Relaxed structures: Pnma Ca2Sn(001) on I-42m Ag2BaGeS4(110)

2 cells of Ca2Sn(001) on 2 of Ag2BaGeS4(110), with [100] along [001]; the film is strained by +1.2% and −4.4% in the plane and +1.8% along its normal. The learned potential PET-MAD placed the film on the substrate, for up to three pairs of terminations. DFT then relaxed up to 6 Å on each side of the interface, with the rest of the substrate held and the rest of the film rigid, and the same atoms of each slab alone.

The interface (20 Ag, 10 Ba, 40 Ca, 10 Ge, 40 S and 20 Sn atoms), relaxed in r2SCAN+rVV10:
140
Lattice="5.1118 6.1553 0 -7.4117 6.1553 0 0 0 60.48" pbc="T T F"
S 1.585 2.249 6.836
S 0.435 8.405 6.836
Ag -4.413 6.502 6.984
Ag 1.849 6.502 6.984
S -1.505 2.795 8.666
S -2.655 8.951 8.666
Ge -4.862 9.136 8.685
Ge 1.4 9.136 8.685
Ba -1.085 6.091 8.842
Ba -2.235 12.246 8.842
S -4.194 5.138 8.904
S 2.068 5.138 8.904
S -5.674 8.227 10.566
S 0.588 8.227 10.566
Ag -0.881 2.728 11.111
Ag -2.031 8.884 11.111
Ag -4.02 6.48 11.253
Ag 2.242 6.48 11.253
S -1.937 5.157 11.766
S -3.087 11.313 11.766
Ge 0 0 13.577
S -0.608 2.131 13.577
Ba -3.706 3.078 13.577
Ba 2.556 3.078 13.577
S -5.205 5.949 13.577
S 1.056 5.949 13.577
Ge -1.15 6.155 13.577
S -1.758 8.286 13.577
S -1.949 5.193 15.406
S 4.313 5.193 15.406
Ag -0.575 3.078 15.985
Ag -4.281 6.155 15.985
Ag 1.981 6.155 15.985
Ag -1.725 9.233 15.985
S 1.757 2.115 16.564
S 0.607 8.271 16.564
Ba 0 0 18.394
S -1.499 2.871 18.394
Ge -3.706 3.078 18.394
Ge 2.556 3.078 18.394
S -4.314 5.209 18.394
S 1.948 5.209 18.394
Ba -1.15 6.155 18.394
S -2.65 9.027 18.394
S 1.757 2.115 20.223
S 0.607 8.271 20.223
Ag -0.575 3.078 20.802
Ag -4.281 6.155 20.802
Ag 1.981 6.155 20.802
Ag -1.725 9.233 20.802
S -1.949 5.193 21.382
S 4.313 5.193 21.382
Ge 0 0 23.211
S -0.608 2.131 23.211
Ba -3.706 3.078 23.211
Ba 2.556 3.078 23.211
S -5.205 5.949 23.211
S 1.056 5.949 23.211
Ge -1.15 6.155 23.211
S -1.758 8.286 23.211
S -2.02 5.081 24.973
S -3.087 11.357 25.062
Ag 2.235 6.568 25.576
Ag -1.417 9.469 25.564
Ag -0.887 2.787 25.813
Ag -4.296 5.954 25.834
S 0.865 8.583 26.132
S -5.612 8.2 26.163
Ba -0.989 6.236 27.562
Ge -4.724 9.3 27.844
S 2.074 5.274 27.994
S -2.517 9.084 27.998
Ba -7.276 6.199 28.067
S -1.418 2.921 28.425
Ge 1.317 9.021 28.444
S -4.126 5.215 28.57
S -5.49 8.385 29.749
S -0.809 6.483 30.612
Ag 3.151 7.547 30.572
Ag -0.523 10.562 30.59
Ca 1.357 4.829 30.742
Ca -2.835 8.309 30.742
Ca -2.461 4.566 31.517
Sn -3.041 11.351 31.665
Sn 0.657 8.246 31.759
Ca -6.208 7.533 32.156
Ca 3.011 7.271 33.541
Ca -0.754 10.386 33.546
Sn -0.171 3.616 33.829
Sn -3.761 6.601 33.837
Ca -0.583 6.762 34.507
Ca -4.287 9.858 34.475
Ca -3.081 3.76 35.832
Ca -6.824 6.795 35.9
Sn 2.432 6.628 36.479
Sn -1.274 9.706 36.479
Ca 0.375 4.154 36.941
Ca -3.331 7.232 36.941
Ca 0.092 7.579 38.288
Ca -3.614 10.657 38.288
Sn -1.964 5.105 38.745
Sn -5.67 8.183 38.745
Ca -1.529 1.859 39.37
Ca -5.235 4.937 39.37
Ca 1.03 4.936 40.713
Ca -2.676 8.014 40.713
Sn 0.591 8.182 41.334
Sn -3.115 11.26 41.334
Ca -2.464 4.503 41.793
Ca -6.17 7.581 41.793
Ca 2.931 7.234 43.141
Ca -0.775 10.312 43.141
Sn -0.124 3.55 43.601
Sn -3.83 6.628 43.601
Ca -0.564 6.794 44.224
Ca -4.27 9.871 44.224
Ca -3.12 3.718 45.565
Ca -6.826 6.796 45.565
Sn 2.432 6.628 46.186
Sn -1.274 9.706 46.186
Ca 0.375 4.154 46.647
Ca -3.331 7.232 46.647
Ca 0.092 7.579 47.994
Ca -3.614 10.657 47.994
Sn -1.964 5.105 48.452
Sn -5.67 8.183 48.452
Ca -1.514 1.874 49.123
Ca -5.22 4.952 49.123
Ca 1.023 4.932 50.408
Ca -2.683 8.01 50.408
Sn 0.58 8.171 51.109
Sn -3.126 11.249 51.109
Ca -2.527 4.428 51.47
Ca -6.233 7.506 51.47
Ca 3.019 7.335 52.981
Ca -0.687 10.413 52.981
Sn -0.087 3.596 53.126
Sn -3.793 6.674 53.126
Ca -0.789 6.516 53.665
Ca -4.495 9.594 53.665

The strained slab of Pnma Ca2Sn(001) alone (40 Ca and 20 Sn atoms), relaxed in r2SCAN+rVV10:
60
Lattice="5.1118 6.1553 0 -7.4117 6.1553 0 0 0 35.84" pbc="T T F"
Ca 1.257 5.218 6.742
Ca -2.449 8.295 6.743
Sn 0.547 8.132 7.233
Sn -3.159 11.21 7.233
Ca -2.554 4.399 7.448
Ca -6.26 7.477 7.448
Ca 2.977 7.289 8.935
Ca -0.729 10.366 8.935
Sn -0.118 3.562 9.277
Sn -3.824 6.64 9.277
Ca -0.562 6.798 9.982
Ca -4.268 9.876 9.982
Ca -3.15 3.681 11.315
Ca -6.856 6.759 11.315
Sn 2.413 6.61 11.931
Sn -1.293 9.688 11.931
Ca 0.356 4.136 12.393
Ca -3.349 7.214 12.393
Ca 0.073 7.56 13.74
Ca -3.633 10.638 13.74
Sn -1.982 5.087 14.197
Sn -5.688 8.164 14.197
Ca -1.547 1.841 14.821
Ca -5.253 4.918 14.821
Ca 1.011 4.918 16.165
Ca -2.694 7.995 16.165
Sn 0.572 8.164 16.785
Sn -3.134 11.241 16.785
Ca -2.483 4.485 17.244
Ca -6.189 7.562 17.244
Ca 2.912 7.216 18.593
Ca -0.793 10.293 18.593
Sn -0.142 3.532 19.053
Sn -3.848 6.609 19.053
Ca -0.582 6.775 19.676
Ca -4.288 9.853 19.676
Ca -3.139 3.7 21.017
Ca -6.844 6.778 21.017
Sn 2.413 6.61 21.637
Sn -1.293 9.688 21.637
Ca 0.356 4.136 22.099
Ca -3.349 7.214 22.099
Ca 0.073 7.56 23.446
Ca -3.633 10.638 23.446
Sn -1.982 5.087 23.904
Sn -5.688 8.164 23.904
Ca -1.533 1.856 24.575
Ca -5.239 4.934 24.575
Ca 1.005 4.914 25.86
Ca -2.701 7.992 25.86
Sn 0.561 8.153 26.561
Sn -3.144 11.23 26.561
Ca -2.546 4.41 26.922
Ca -6.251 7.488 26.922
Ca 3 7.317 28.433
Ca -0.706 10.395 28.433
Sn -0.105 3.578 28.578
Sn -3.811 6.656 28.578
Ca -0.808 6.498 29.117
Ca -4.514 9.576 29.117
